Relaxed point defects in HgCdOSe (Pca21)

Each is one defect in a periodic cell, named by the atoms that it adds and removes. Nearby atoms may have rearranged, and its site needn't be the most stable one. Unless it was free, the lattice is the bulk crystal's, which may come from another functional.

One Se vacancy (Cd12Hg12O12Se11), relaxed in r2SCAN:
47
Lattice="-6.7013 0 6.4333 0 -7.9675 6.4333 6.7013 0 12.8666" pbc="T T T"
Se -0.421 -1.347 5.6
O -0.678 -4.74 6.149
Hg -0.098 -6.82 6.248
Hg -2.978 -1.139 6.341
Cd 0.725 -3.253 7.116
Cd -2.681 -4.596 7.166
Se -2.886 -1.382 9.103
Se 3.722 -1.318 9.119
O -2.776 -4.804 9.349
O -6.022 -3.442 9.272
O 0.592 -3.34 9.313
Hg -0.161 -7.377 9.409
Hg -3.801 -6.843 9.826
Hg -0.209 -1.215 9.792
Cd -0.844 -4.651 10.317
Cd -4.231 -3.399 10.386
Cd 2.544 -3.399 10.367
Se 2.787 -6.597 12.207
Se -0.536 -1.296 12.45
O -0.633 -4.827 12.486
O 2.712 -3.229 12.54
Se -3.985 -6.686 12.582
O -3.988 -3.162 12.55
Hg -3.28 -1.035 12.838
Hg 0.111 -6.959 12.929
Hg 3.437 -1.142 13.101
Cd -2.578 -4.56 13.499
Cd 4.13 -4.635 13.549
Cd 0.762 -3.438 13.521
Se 0.456 -6.745 15.579
O -2.751 -4.778 15.716
O 3.89 -4.728 15.738
O 0.55 -3.257 15.708
Se 3.917 -1.212 15.708
Hg -3.162 -6.893 15.955
Hg 3.226 -6.826 16.12
Hg -0.248 -1.199 16.061
Cd 2.509 -3.267 16.736
Cd -0.785 -4.647 16.793
Cd 5.799 -4.325 16.8
Se 2.83 -6.687 18.818
Se -0.562 -1.315 18.828
O 2.72 -3.188 18.924
O -0.623 -4.727 18.964
Hg 0.192 -6.806 19.413
Cd 0.799 -3.3 20.035
Se 0.27 -6.686 22.134
